Tetragonal Ti4Ag3 from first principles

The starting structure is a guess, made by putting other elements into another crystal's structure, and relaxing or resizing it with learned potentials.

r2SCAN: meta-GGA DFT (our DFT code), gave the structure
PBEsol: plane-wave DFT (our DFT code), relaxed for itself
PET-OMat-S: machine-learned potential, relaxed for itself
BEEF-vdW: plane-wave DFT (VASP), at the r2SCAN geometry

Computing times, on virtual CPUs of a shared AMD EPYC server
Method | k-points | One run
r2SCAN (our DFT code) | 13×13×13 | 1.8 min on 1 CPU
r2SCAN (VASP) | 13×13×13 | not given
PBEsol (our DFT code) | 13×13×13 | 88 s on 1 CPU
BEEF-vdW (VASP) | 13×13×13 | not given
r2SCAN+rVV10 (our DFT code) | 13×13×13 | 87 s on 1 CPU
PET-OMat-S | n/a | under 1 s on 1 CPU
One run is the wall time to compute the 7-atom cell from scratch, at fixed geometry with those k-points, plus any analysis of its bands, orbitals and charges, which differs between methods.

BEEF-vdW is a GGA with nonlocal correlation for dispersion forces, fitted with surface chemistry in mind. The density of states is a broadened average over interpolated bands, and can be 20% or more from the value at the Fermi level itself.

Property | Method and value
Formation energy (eV/atom) | r2SCAN gives −0.058, PBEsol gives −0.083, PET-OMat-S gives −0.070
Volume per atom (Å³) | r2SCAN gives 17.10, PBEsol gives 16.59, PET-OMat-S gives 17.41
Bulk modulus (GPa) | PBEsol gives 123, PET-OMat-S gives 98
Density of states at E_F (states/eV per atom) | r2SCAN gives 0.56, PBEsol gives 0.63, BEEF-vdW gives 0.67
Shear modulus (GPa) | PBEsol gives 48, PET-OMat-S gives 38
Debye temperature from elasticity (K) | PBEsol gives 335, PET-OMat-S gives 300
Highest phonon at Γ (cm⁻¹) | PBEsol gives 301, PET-OMat-S gives 280

It has no band gap in r2SCAN, and the states at the Fermi level are mainly Ti d.

At 0 K, PBEsol finds no imaginary vibration at the zone centre.

The crystal is tetragonal (I4/mmm). Its primitive cell in POSCAR format:
Ti4Ag3
1.0
0 -2.9005 0
-2.9005 0 0
1.4502 -1.4502 -14.2317
Ti Ag
4 3
Direct
0.1397 0.8603 0.7206
0.8603 0.1397 0.2794
0.4266 0.5734 0.1469
0.5734 0.4266 0.8531
0 0 0
0.2866 0.7134 0.4267
0.7134 0.2866 0.5733